Relaxed crystal structures

Li4Co3Ti3O7(TeO6)(TeO3) (Cm), relaxed in r2SCAN+U:
{"group": "Cm", "cell": {"a": 10.274, "b": 5.945, "c": 10.035, "beta": 90.35}, "sites": [["Li", "2a", 0, 0, 0], ["Li", "2a", 0.0122, 0, 0.4931], ["Li", "2a", 0.3359, 0, 0.5865], ["Li", "2a", 0.6655, 0, 0.0713], ["Co", "2a", 0.8317, 0, 0.7803], ["Co", "4b", 0.421, 0.2404, 0.2619], ["Ti", "2a", 0.1801, 0, 0.2554], ["Ti", "4b", 0.096, 0.2604, 0.7655], ["Te", "2a", 0.3404, 0, 0.9955], ["Te", "2a", 0.6811, 0, 0.4703], ["O", "2a", 0.0079, 0, 0.6882], ["O", "2a", 0.012, 0, 0.1788], ["O", "2a", 0.1725, 0, 0.8957], ["O", "2a", 0.3278, 0, 0.3704], ["O", "2a", 0.4826, 0, 0.1235], ["O", "2a", 0.5136, 0, 0.6705], ["O", "2a", 0.6575, 0, 0.8801], ["O", "2a", 0.849, 0, 0.3907], ["O", "4b", 0.1035, 0.2506, 0.3687], ["O", "4b", 0.2389, 0.2508, 0.6636], ["O", "4b", 0.2581, 0.2134, 0.1229], ["O", "4b", 0.4185, 0.2454, 0.8996]]}
